Relaxed structures from a DFT study of the Σ21 (541)[-111] symmetric tilt grain boundary in CsCl-type RhAl

They can include metastable forms and reference structures, such as a clean host or a free molecule. Learned potentials proposed many of the starting structures, and made any amorphous part.

One form of the boundary (52 Al and 52 Rh atoms), relaxed in r2SCAN:
104
Lattice="5.159 0 0 0 11.1447 0 0 0 24.5701" pbc="T T T"
Al 0.847 10.559 0.002
Al 2.552 1.815 0.507
Rh 5.123 1.813 0.511
Rh 1.678 4.191 0.961
Al 4.256 4.183 0.975
Al 0.867 6.619 1.436
Rh 3.447 6.609 1.404
Al 2.571 8.986 1.834
Rh 5.155 8.977 1.797
Rh 1.693 0.26 2.277
Al 4.294 0.272 2.334
Al 0.797 2.55 2.908
Rh 3.376 2.59 2.851
Al 2.511 4.955 3.168
Rh 5.126 4.958 3.174
Rh 1.717 7.431 3.688
Al 4.315 7.562 3.905
Al 0.859 9.85 4.018
Rh 3.395 9.894 4.013
Rh 5.059 0.971 4.763
Al 2.496 0.864 5.18
Rh 1.657 3.291 5.201
Al 4.238 3.303 5.213
Al 0.824 5.717 5.298
Rh 3.4 5.676 5.276
Al 2.53 9.29 6.198
Rh 5.128 9.369 6.181
Al 4.291 7.169 6.958
Rh 1.708 7.081 7.073
Rh 5.119 4.55 7.319
Al 2.523 4.59 7.307
Al 0.797 2.042 7.352
Rh 3.38 2.14 7.47
Al 4.259 10.885 7.942
Rh 1.696 10.856 8.12
Rh 0.056 8.549 8.834
Al 2.644 8.575 8.792
Al 0.853 6.138 9.179
Rh 3.451 6.129 9.184
Rh 1.694 3.725 9.524
Al 4.259 3.704 9.505
Al 2.558 1.349 9.855
Rh 5.122 1.369 9.894
Al 0.891 10.172 10.476
Rh 3.464 10.165 10.508
Rh 1.758 7.726 11.026
Al 4.326 7.738 10.99
Al 2.573 5.321 11.424
Rh 5.156 5.323 11.424
Al 0.844 2.939 11.796
Rh 3.42 2.942 11.803
Rh 1.719 0.585 12.273
Al 4.312 0.586 12.287
Rh 0.036 9.332 12.796
Al 2.607 9.33 12.792
Rh 3.481 6.953 13.246
Al 0.903 6.961 13.26
Rh 1.712 4.536 13.689
Al 4.292 4.526 13.721
Rh 0.004 2.167 14.082
Al 2.588 2.159 14.119
Al 0.865 10.873 14.619
Rh 3.466 10.884 14.562
Rh 1.783 8.555 15.136
Al 4.362 8.595 15.193
Rh 0.033 6.186 15.459
Al 2.648 6.19 15.453
Rh 3.441 3.714 15.973
Al 0.844 3.582 16.19
Rh 1.764 1.251 16.298
Al 4.3 1.295 16.303
Rh 0.1 10.174 17.048
Al 0.921 7.842 17.498
Rh 3.502 7.854 17.486
Al 2.663 10.28 17.465
Al 4.335 5.428 17.583
Rh 1.759 5.469 17.561
Rh 0.031 1.775 18.466
Al 2.629 1.855 18.483
Al 0.868 3.976 19.243
Rh 3.451 4.064 19.358
Rh 0.04 6.595 19.604
Al 2.636 6.555 19.592
Al 4.362 9.103 19.637
Rh 1.779 9.005 19.755
Al 0.9 0.259 20.227
Rh 3.463 0.289 20.405
Al 2.515 2.57 21.077
Rh 5.103 2.595 21.119
Rh 1.708 5.016 21.469
Al 4.306 5.007 21.464
Al 0.9 7.441 21.79
Rh 3.465 7.42 21.809
Al 2.601 9.796 22.14
Rh 0.037 9.776 22.179
Rh 1.695 0.98 22.793
Al 4.268 0.972 22.761
Al 0.833 3.406 23.275
Rh 3.401 3.419 23.311
Rh 0.003 5.822 23.709
Al 2.586 5.824 23.709
Rh 1.739 8.203 24.088
Al 4.315 8.206 24.081
Rh 3.44 10.56 24.558

One form of the boundary (52 Al and 52 Rh atoms), relaxed in r2SCAN:
104
Lattice="5.159 0 0 0 11.1447 0 0 0 24.7526" pbc="T T T"
Al 0.931 10.247 0.234
Rh 3.512 10.248 0.223
Rh 0.034 1.491 0.759
Al 2.634 1.486 0.754
Rh 1.756 3.835 1.167
Al 4.33 3.832 1.173
Rh 3.512 6.223 1.545
Al 0.923 6.237 1.578
Rh 0.083 8.638 1.965
Al 2.659 8.657 2.004
Rh 1.778 11.063 2.538
Al 4.365 11.05 2.598
Rh 3.441 2.268 3.129
Al 0.868 2.219 3.199
Rh 0.02 4.628 3.413
Al 2.578 4.616 3.421
Rh 1.78 7.076 3.767
Al 4.375 7.117 3.821
Al 0.989 9.386 4.248
Rh 3.555 9.398 4.199
Rh 5.142 0.526 4.943
Al 2.553 0.64 5.199
Rh 1.673 3.138 5.506
Al 4.263 3.099 5.538
Al 0.846 5.616 5.504
Rh 3.421 5.594 5.502
Rh 3.257 9.817 6.761
Al 0.686 9.904 6.771
Al 4.225 7.459 6.957
Rh 1.637 7.354 7.086
Al 2.479 4.823 7.606
Rh 5.1 4.799 7.598
Al 0.775 2.381 7.82
Rh 3.347 2.481 7.964
Al 4.195 0.159 8.462
Rh 1.614 0.148 8.61
Al 2.501 8.894 8.948
Rh 5.087 8.876 8.972
Al 0.803 6.499 9.33
Rh 3.387 6.487 9.371
Al 4.197 4.069 9.82
Rh 1.618 4.1 9.861
Al 2.507 1.728 10.302
Rh 5.067 1.722 10.301
Al 0.794 10.46 10.8
Rh 3.4 10.451 10.835
Rh 1.668 8.081 11.248
Al 4.244 8.079 11.239
Al 2.516 5.706 11.655
Rh 5.083 5.712 11.669
Al 0.778 3.308 12.115
Rh 3.353 3.311 12.113
Rh 1.647 0.897 12.599
Al 4.228 0.898 12.611
Al 2.525 9.659 13.13
Rh 5.125 9.654 13.135
Al 0.829 7.313 13.549
Rh 3.403 7.309 13.543
Rh 1.647 4.922 13.921
Al 4.235 4.907 13.955
Rh 5.076 2.507 14.342
Al 2.5 2.488 14.38
Rh 3.381 0.082 14.914
Al 0.794 0.094 14.974
Rh 1.718 8.877 15.505
Al 4.291 8.926 15.575
Al 2.581 6.529 15.798
Rh 5.139 6.517 15.789
Rh 3.379 4.069 16.144
Al 0.784 4.028 16.198
Rh 1.604 1.747 16.576
Al 4.17 1.758 16.624
Rh 0.017 10.619 17.319
Al 2.606 10.504 17.575
Al 4.312 5.529 17.88
Rh 1.738 5.55 17.879
Al 0.896 8.046 17.914
Rh 3.486 8.006 17.883
Al 4.472 1.24 19.147
Rh 1.902 1.328 19.137
Al 0.934 3.686 19.334
Rh 3.522 3.791 19.462
Rh 0.059 6.345 19.974
Al 2.68 6.322 19.982
Al 4.384 8.764 20.196
Rh 1.812 8.664 20.34
Al 0.964 10.986 20.838
Rh 3.545 10.997 20.986
Rh 0.072 2.269 21.348
Al 2.658 2.251 21.324
Al 4.356 4.645 21.707
Rh 1.772 4.657 21.748
Rh 3.541 7.044 22.238
Al 0.962 7.076 22.196
Rh 0.092 9.422 22.677
Al 2.652 9.417 22.678
Rh 1.759 0.694 23.211
Al 4.365 0.684 23.176
Al 0.915 3.065 23.615
Rh 3.491 3.064 23.625
Rh 0.076 5.433 24.046
Al 2.643 5.438 24.031
Rh 1.806 7.833 24.489
Al 4.381 7.837 24.492

One form of the boundary (52 Al and 52 Rh atoms), relaxed in r2SCAN:
104
Lattice="5.159 0 0 0 11.1447 0 0 0 24.6456" pbc="T T T"
Al 1.925 0.716 0.268
Rh 4.491 0.728 0.283
Rh 1.033 3.11 0.765
Al 3.616 3.112 0.757
Al 0.169 5.503 1.179
Rh 2.751 5.5 1.183
Al 1.922 7.902 1.617
Rh 4.506 7.899 1.615
Rh 1.078 10.294 2.062
Al 3.652 10.296 2.088
Al 0.187 1.528 2.614
Rh 2.751 1.535 2.619
Rh 4.432 3.89 3.04
Al 1.845 3.875 3.051
Rh 1.034 6.29 3.438
Al 3.604 6.309 3.463
Rh 2.804 8.715 3.847
Al 0.227 8.729 3.901
Rh 4.498 11.115 4.39
Al 1.936 11.118 4.459
Rh 0.956 2.279 5.037
Al 3.514 2.225 5.113
Al 0.05 4.65 5.271
Rh 2.653 4.667 5.27
Rh 4.442 7.141 5.654
Al 1.884 7.205 5.721
Rh 1.214 9.523 6.093
Al 3.771 9.512 6.139
Al 5.084 0.718 7.066
Rh 0.828 5.62 7.344
Al 1.655 3.22 7.394
Rh 4.228 3.194 7.374
Al 3.41 5.636 7.355
Rh 2.41 0.795 7.729
Rh 0.417 9.74 8.555
Al 3.017 9.657 8.575
Al 1.511 7.392 8.868
Rh 4.11 7.293 8.982
Al 4.997 4.809 9.442
Rh 2.45 4.796 9.452
Rh 0.663 2.445 9.749
Al 3.251 2.379 9.654
Al 1.471 0.115 10.195
Rh 4.028 0.096 10.34
Rh 2.363 8.82 10.816
Al 4.943 8.851 10.796
Rh 0.701 6.435 11.244
Al 3.279 6.445 11.208
Al 1.52 4.013 11.653
Rh 4.109 4.029 11.675
Rh 2.35 1.668 12.093
Al 4.95 1.662 12.081
Rh 0.668 10.417 12.606
Al 3.233 10.428 12.591
Al 1.543 8.033 13.08
Rh 4.126 8.035 13.087
Rh 2.408 5.645 13.506
Al 4.99 5.641 13.502
Rh 0.653 3.246 13.938
Al 3.237 3.242 13.939
Al 1.506 0.849 14.411
Rh 4.081 0.851 14.384
Rh 2.408 9.609 14.942
Al 4.972 9.617 14.937
Rh 0.727 7.255 15.363
Al 3.314 7.27 15.374
Al 1.555 4.835 15.786
Rh 4.125 4.855 15.761
Rh 2.355 2.429 16.169
Al 4.932 2.416 16.224
Rh 0.661 0.029 16.713
Al 3.223 0.026 16.782
Al 1.645 8.919 17.436
Rh 4.203 8.865 17.36
Rh 2.506 6.477 17.593
Al 5.109 6.494 17.594
Al 3.275 3.94 18.043
Rh 0.717 4.003 17.977
Rh 3.945 1.622 18.416
Al 1.388 1.633 18.462
Al 0.075 10.427 19.389
Al 1.749 5.509 19.678
Rh 4.331 5.525 19.667
Al 3.504 7.925 19.716
Rh 0.931 7.95 19.697
Rh 2.749 10.349 20.051
Rh 4.742 1.404 20.878
Al 2.142 1.487 20.898
Al 3.648 3.753 21.191
Rh 1.049 3.852 21.305
Al 0.162 6.336 21.765
Rh 2.709 6.349 21.775
Al 1.908 8.766 21.977
Rh 4.496 8.699 22.071
Al 3.688 11.03 22.518
Rh 1.131 11.049 22.663
Al 0.216 2.294 23.119
Rh 2.796 2.324 23.138
Al 1.88 4.7 23.53
Rh 4.458 4.71 23.566
Rh 1.05 7.115 23.998
Al 3.639 7.132 23.976
Al 0.209 9.482 24.404
Rh 2.809 9.476 24.416

One form of the boundary (106 Al and 106 Rh atoms), relaxed in r2SCAN:
212
Lattice="10.318 0 0 0 11.1447 0 0 0 25.1905" pbc="T T T"
Rh 9.484 0.398 0.049
Al 1.722 0.406 0.124
Rh 4.309 0.399 0.077
Al 6.908 0.411 0.066
Rh 0.834 2.767 0.626
Al 3.404 2.755 0.645
Rh 5.996 2.802 0.584
Al 8.625 2.79 0.58
Al 5.122 5.135 0.99
Rh 7.727 5.139 0.978
Al 10.295 5.129 0.995
Rh 2.563 5.152 0.98
Rh 4.325 7.562 1.404
Al 6.913 7.575 1.447
Rh 9.484 7.552 1.435
Al 1.721 7.598 1.487
Rh 6.058 9.97 1.798
Rh 0.843 9.969 1.851
Al 3.414 9.977 1.874
Al 8.654 9.997 1.881
Rh 7.784 1.231 2.32
Al 5.183 1.242 2.421
Rh 2.538 1.194 2.462
Al 0.014 1.034 2.816
Al 1.674 3.46 3.037
Rh 4.266 3.532 2.963
Al 6.844 3.468 3.02
Rh 9.435 3.48 2.98
Rh 0.84 5.867 3.182
Rh 5.997 5.887 3.178
Al 8.561 5.899 3.177
Al 3.376 5.954 3.18
Rh 7.77 8.469 3.636
Rh 2.558 8.485 3.673
Al 5.184 8.482 3.673
Al 10.3 9.035 4.014
Rh 4.368 10.792 4.002
Al 6.957 10.842 3.986
Al 3.412 1.91 5.127
Al 8.562 1.911 5.095
Rh 2.546 4.421 5.242
Al 5.131 4.4 5.24
Rh 7.695 4.409 5.233
Al 10.286 4.455 5.233
Rh 4.282 6.825 5.23
Al 6.854 6.838 5.215
Al 1.682 6.861 5.203
Rh 9.449 6.881 5.189
Rh 0.815 1.973 5.347
Rh 5.99 1.863 5.544
Al 1.682 10.71 5.926
Rh 9.357 10.734 6.091
Al 6.782 10.734 6.48
Rh 4.226 10.778 6.477
Rh 2.577 8.434 6.831
Rh 7.727 8.413 6.844
Al 0.01 8.476 6.793
Al 5.154 8.473 6.789
Rh 0.838 5.936 7.277
Al 3.386 5.936 7.285
Rh 6.005 5.928 7.29
Al 8.564 5.939 7.257
Al 1.664 3.506 7.455
Al 6.83 3.518 7.467
Rh 4.246 3.56 7.525
Rh 9.417 3.556 7.515
Al 10.289 1.178 7.809
Rh 2.493 1.217 8.01
Rh 7.723 1.235 8.048
Al 5.132 1.252 8.017
Al 8.611 10.01 8.547
Rh 0.836 9.994 8.559
Al 3.396 9.974 8.629
Rh 6.006 9.955 8.681
Al 1.714 7.587 9.029
Rh 4.303 7.554 9.08
Al 6.888 7.575 9.051
Rh 9.464 7.566 9.071
Al 5.118 5.139 9.479
Al 10.277 5.137 9.475
Rh 2.543 5.152 9.492
Rh 7.719 5.154 9.486
Rh 0.813 2.786 9.849
Al 3.392 2.774 9.843
Rh 5.984 2.796 9.863
Al 8.585 2.791 9.867
Al 1.688 0.426 10.343
Rh 9.439 0.422 10.349
Rh 4.278 0.417 10.373
Al 6.881 0.425 10.371
Al 5.151 9.145 10.908
Rh 2.571 9.153 10.879
Rh 7.749 9.162 10.899
Al 10.305 9.175 10.863
Rh 0.857 6.773 11.317
Al 3.438 6.763 11.31
Rh 6.03 6.769 11.325
Al 8.607 6.788 11.334
Rh 4.276 4.374 11.739
Al 1.685 4.363 11.772
Al 6.866 4.382 11.759
Rh 9.44 4.373 11.751
Rh 2.547 1.998 12.158
Al 5.141 1.999 12.172
Rh 7.705 2.002 12.165
Al 10.296 1.992 12.198
Rh 0.834 10.747 12.644
Al 3.409 10.734 12.661
Rh 6.009 10.746 12.672
Al 8.596 10.739 12.719
Rh 4.322 8.343 13.18
Al 1.693 8.355 13.175
Al 6.914 8.389 13.24
Rh 9.483 8.377 13.222
Al 0.023 6.015 13.59
Rh 2.591 6.005 13.573
Al 5.196 6.01 13.586
Rh 7.755 5.993 13.575
Rh 0.834 3.592 14.03
Al 3.405 3.569 14.042
Rh 5.993 3.583 14
Al 8.597 3.547 14.082
Rh 4.26 1.174 14.393
Rh 9.475 1.176 14.446
Al 1.664 1.148 14.476
Al 6.904 1.167 14.469
Rh 2.534 9.914 14.915
Al 5.135 9.903 15.017
Rh 7.78 9.951 15.057
Al 10.304 10.11 15.412
Rh 6.052 7.613 15.558
Rh 0.883 7.664 15.575
Al 3.474 7.676 15.615
Al 8.644 7.685 15.632
Al 1.757 5.246 15.772
Al 6.941 5.19 15.775
Rh 4.321 5.258 15.773
Rh 9.478 5.277 15.778
Rh 2.548 2.676 16.231
Al 5.134 2.663 16.268
Rh 7.76 2.659 16.268
Al 3.36 0.303 16.581
Rh 5.95 0.353 16.597
Al 0.018 2.11 16.61
Al 1.756 9.233 17.691
Al 6.906 9.234 17.722
Rh 0.869 4.263 17.784
Al 3.464 4.306 17.81
Rh 6.036 4.32 17.825
Al 8.636 4.284 17.799
Al 0.032 6.689 17.828
Rh 2.623 6.736 17.828
Al 5.187 6.744 17.835
Rh 7.772 6.724 17.838
Rh 9.503 9.171 17.942
Rh 4.328 9.282 18.139
Al 8.636 0.435 18.521
Rh 0.961 0.411 18.686
Al 3.536 0.41 19.075
Rh 6.092 0.367 19.072
Rh 2.591 2.731 19.439
Al 5.164 2.671 19.384
Rh 7.741 2.711 19.427
Al 10.308 2.668 19.389
Al 1.754 5.206 19.852
Rh 4.313 5.217 19.886
Al 6.932 5.209 19.881
Rh 9.48 5.209 19.872
Rh 0.901 7.589 20.11
Al 3.488 7.627 20.062
Rh 6.072 7.584 20.12
Al 8.654 7.639 20.05
Al 0.029 9.966 20.405
Rh 2.595 9.91 20.643
Al 5.186 9.892 20.612
Rh 7.825 9.928 20.606
Al 1.707 1.134 21.142
Al 6.922 1.171 21.224
Rh 9.482 1.15 21.155
Rh 4.312 1.19 21.276
Al 3.43 3.57 21.647
Al 8.604 3.557 21.624
Rh 0.853 3.579 21.666
Rh 6.015 3.59 21.675
Al 0.041 6.008 22.07
Rh 2.599 5.99 22.082
Al 5.2 6.005 22.074
Rh 7.775 5.993 22.087
Al 6.926 8.37 22.438
Rh 9.505 8.359 22.445
Rh 4.334 8.348 22.459
Al 1.733 8.354 22.462
Rh 0.879 10.723 22.944
Al 8.63 10.718 22.938
Al 3.437 10.719 22.966
Rh 6.04 10.728 22.968
Al 0.013 1.969 23.459
Rh 2.569 1.983 23.494
Al 5.167 1.999 23.504
Rh 7.747 1.992 23.474
Al 1.711 4.357 23.929
Rh 4.288 4.376 23.92
Al 6.88 4.382 23.906
Rh 9.461 4.372 23.913
Rh 0.878 6.772 24.346
Rh 6.042 6.77 24.335
Al 3.452 6.763 24.354
Al 8.633 6.782 24.367
Rh 2.613 9.142 24.76
Al 5.177 9.146 24.767
Rh 7.771 9.147 24.753
Al 0.022 9.153 24.793

The cleaved cell (52 Al and 52 Rh atoms), relaxed in r2SCAN:
104
Lattice="5.159 0 0 0 11.1447 0 0 0 37.5701" pbc="T T F"
Al 0.917 9.228 6.992
Rh 3.497 9.201 7.049
Al 4.298 6.868 7.328
Rh 1.709 6.871 7.474
Al 2.589 4.502 7.744
Rh 0.004 4.537 7.925
Al 0.884 2.156 8.178
Rh 3.449 2.181 8.352
Al 4.309 10.958 8.586
Rh 1.718 10.927 8.717
Al 2.606 8.51 9.196
Rh 0.028 8.52 9.269
Al 0.867 6.119 9.66
Rh 3.451 6.136 9.715
Al 4.317 3.732 10.095
Rh 1.739 3.753 10.159
Al 2.618 1.352 10.528
Rh 0.044 1.341 10.582
Al 0.913 10.13 10.992
Rh 3.489 10.111 11.046
Rh 1.752 7.729 11.509
Al 4.334 7.724 11.495
Rh 0.022 5.336 11.977
Al 2.602 5.333 11.971
Al 0.893 2.944 12.389
Rh 3.471 2.944 12.402
Al 4.342 0.55 12.862
Rh 1.766 0.552 12.865
Rh 0.064 9.31 13.344
Al 2.63 9.312 13.329
Al 0.929 6.958 13.786
Rh 3.496 6.952 13.778
Rh 1.743 4.537 14.255
Al 4.327 4.524 14.277
Al 2.624 2.149 14.685
Rh 0.041 2.154 14.657
Rh 3.498 10.865 15.136
Al 0.896 10.858 15.181
Rh 1.813 8.541 15.686
Al 4.394 8.584 15.738
Rh 0.06 6.185 16.003
Al 2.679 6.187 15.999
Rh 3.473 3.714 16.535
Al 0.875 3.579 16.747
Rh 1.797 1.248 16.861
Al 4.332 1.29 16.868
Rh 0.128 10.167 17.606
Rh 3.532 7.853 18.035
Al 2.692 10.272 17.992
Al 4.367 5.434 18.135
Rh 1.788 5.475 18.111
Al 0.951 7.842 18.051
Rh 0.068 1.79 19.026
Al 2.665 1.855 19.043
Al 0.9 3.989 19.802
Rh 3.482 4.074 19.912
Al 2.666 6.565 20.147
Rh 0.07 6.606 20.158
Al 4.392 9.115 20.187
Rh 1.811 9.017 20.304
Al 0.933 0.273 20.789
Rh 3.496 0.304 20.963
Al 2.545 2.587 21.636
Rh 5.133 2.613 21.678
Rh 1.74 5.032 22.021
Al 4.336 5.023 22.02
Al 0.932 7.46 22.348
Rh 3.495 7.44 22.364
Rh 0.065 9.787 22.731
Al 2.631 9.81 22.698
Rh 1.727 0.989 23.337
Al 4.298 0.983 23.317
Al 0.867 3.428 23.839
Rh 3.43 3.442 23.864
Rh 0.037 5.852 24.253
Al 2.617 5.851 24.257
Rh 1.771 8.226 24.652
Al 4.349 8.229 24.664
Al 0.871 10.564 25.129
Rh 3.468 10.568 25.116
Al 2.576 1.822 25.618
Rh 5.157 1.82 25.608
Rh 1.715 4.245 26.085
Al 4.304 4.24 26.09
Rh 3.47 6.638 26.521
Al 0.899 6.652 26.575
Rh 0.034 8.996 26.961
Al 2.605 9.003 27.021
Rh 1.724 0.245 27.389
Al 4.299 0.229 27.457
Al 0.846 2.626 27.912
Rh 3.429 2.641 27.861
Rh 0.002 5.038 28.308
Al 2.582 5.023 28.377
Rh 1.701 7.442 28.847
Al 4.292 7.469 28.982
Rh 3.432 9.833 29.201
Al 0.866 9.81 29.379
Rh 5.146 1.043 29.631
Al 2.57 1.006 29.813
Rh 1.686 3.38 30.097
Al 4.276 3.378 30.241
Rh 3.477 5.715 30.524
Al 0.897 5.741 30.579
